Relaxed structures from a DFT study of gaseous ZrCl2(NH2); name: amidodichlorozirconium

They can include metastable forms and fragments. An ion may have rearranged or come apart. Learned potentials proposed many of the starting structures.

The neutral form of ZrCl2(NH2) (2 Cl, 2 H, 1 N and 1 Zr atoms, doublet), relaxed in ωB97X-D3(BJ):
6
pbc="F F F"
Zr 0.733 -0.15 -0.409
Cl 1.14 -2.376 -1.052
Cl 2.13 1.711 -0.754
N -0.996 0.202 0.549
H -1.31 1.104 0.888
H -1.698 -0.491 0.778

The cation of ZrCl2(NH2) (2 Cl, 2 H, 1 N and 1 Zr atoms, charge +1, singlet), relaxed in ωB97X-D3(BJ):
6
pbc="F F F"
Zr 0.91 -0.31 0.008
Cl 0.728 -2.29 -1.09
Cl 1.983 1.398 -1.036
N -0.841 0.277 0.625
H -1.122 1.246 0.759
H -1.657 -0.321 0.734

The anion of ZrCl2(NH2) (2 Cl, 2 H, 1 N and 1 Zr atoms, charge -1, singlet), relaxed in ωB97X-D3(BJ):
6
pbc="F F F"
Zr 0.734 -0.157 -0.396
Cl 1.017 -2.348 -1.385
Cl 2.378 1.617 -0.436
N -1.044 0.224 0.557
H -1.216 0.046 1.538
H -1.869 0.618 0.122
